Relaxed point defects in Sr3CuAsTe2 (P63/mmc)

Each is one defect in a periodic cell, named by the atoms that it adds and removes. Nearby atoms may have rearranged, and its site needn't be the most stable one. Unless it was free, the lattice is the bulk crystal's, which may come from another functional.

One Te vacancy (As14Cu14Sr42Te27), relaxed in r2SCAN+rVV10:
97
Lattice="8.9139 7.7197 0 11.1424 -3.8598 0 2.2285 3.8598 -24.3617" pbc="T T T"
Sr 8.914 7.72 -24.35
Te 8.951 2.567 -22.348
Te 6.644 6.446 -22.345
Te 11.152 6.391 -22.345
Te 15.575 6.404 -22.347
Te 20.088 6.463 -22.345
Te 13.357 10.329 -22.347
Sr 11.199 1.319 -20.329
Sr 8.892 5.148 -20.318
Sr 13.37 5.082 -20.329
Sr 4.401 5.18 -20.329
Sr 17.84 5.165 -20.318
Sr 11.152 8.987 -20.318
Sr 15.599 9.007 -20.327
Cu 13.371 2.574 -18.399
As 13.372 -0.022 -18.271
Cu 4.455 2.572 -18.278
Cu 8.913 2.576 -18.278
As 6.672 3.863 -18.288
As 11.122 3.87 -18.271
As 15.618 3.872 -18.271
Cu 6.677 6.439 -18.274
Cu 11.142 6.423 -18.275
Cu 15.602 6.433 -18.278
Cu 20.065 6.438 -18.275
As 8.914 7.72 -18.28
As 13.375 7.707 -18.288
As 17.837 7.73 -18.288
Sr 6.685 1.287 -16.221
Sr 11.159 1.298 -16.226
Sr 15.581 1.296 -16.226
Sr 8.902 5.148 -16.212
Sr 13.372 5.127 -16.226
Sr 17.834 5.156 -16.212
Sr 11.147 8.996 -16.212
Te 4.459 2.577 -14.202
Te 8.916 2.571 -14.202
Te 13.371 2.574 -14.189
Te 6.678 6.435 -14.199
Te 11.144 6.427 -14.199
Te 15.595 6.433 -14.202
Te 20.061 6.438 -14.2
Sr 8.913 -0.001 -12.187
Sr 13.373 -0.001 -12.182
Sr 6.686 3.86 -12.187
Sr 11.14 3.859 -12.181
Sr 15.599 3.863 -12.181
Sr 8.914 7.72 -12.188
Sr 13.37 7.721 -12.187
Te 2.228 1.286 -10.162
Te 6.685 1.287 -10.162
Te 11.142 1.285 -10.161
Te 15.601 1.287 -10.16
Te 8.913 5.148 -10.161
Te 13.37 5.148 -10.16
Te 17.829 5.147 -10.162
Sr 4.456 2.572 -8.151
Sr 8.914 2.573 -8.151
Sr 13.37 2.573 -8.15
Sr 15.6 6.434 -8.15
Sr 11.143 -1.287 -8.148
Sr 6.685 6.435 -8.15
Sr 11.142 6.434 -8.149
As 4.457 0 -6.085
As 8.914 0.002 -6.084
As 13.372 -0.001 -6.084
Cu 2.23 1.287 -6.085
Cu 6.688 1.287 -6.09
Cu 11.142 1.288 -6.086
Cu 15.598 1.285 -6.089
As 6.685 3.86 -6.084
As 11.142 3.861 -6.085
As 15.599 3.86 -6.085
Cu 8.912 5.148 -6.089
Cu 13.371 5.147 -6.089
Cu 17.827 5.146 -6.085
As 8.912 7.719 -6.083
Sr 6.684 -1.282 -4.033
Sr 11.142 -1.286 -4.037
Sr 4.467 2.569 -4.03
Sr 8.913 2.585 -4.03
Sr 13.375 2.573 -4.033
Sr 17.818 2.567 -4.029
Sr 11.14 6.43 -4.033
Te 8.909 -2.579 -2.018
Te 2.236 1.286 -2.018
Te 6.709 1.281 -1.998
Te 11.14 1.294 -2.018
Te 15.583 1.269 -1.997
Te 13.371 5.147 -2.011
Te 8.907 5.17 -1.998
Sr 11.146 -3.812 0.001
Sr 4.471 0.002 0.001
Sr 8.953 -0.026 0.001
Sr 13.328 -0.02 0.001
Sr 15.594 3.847 0.001
Sr 11.134 3.871 0.001
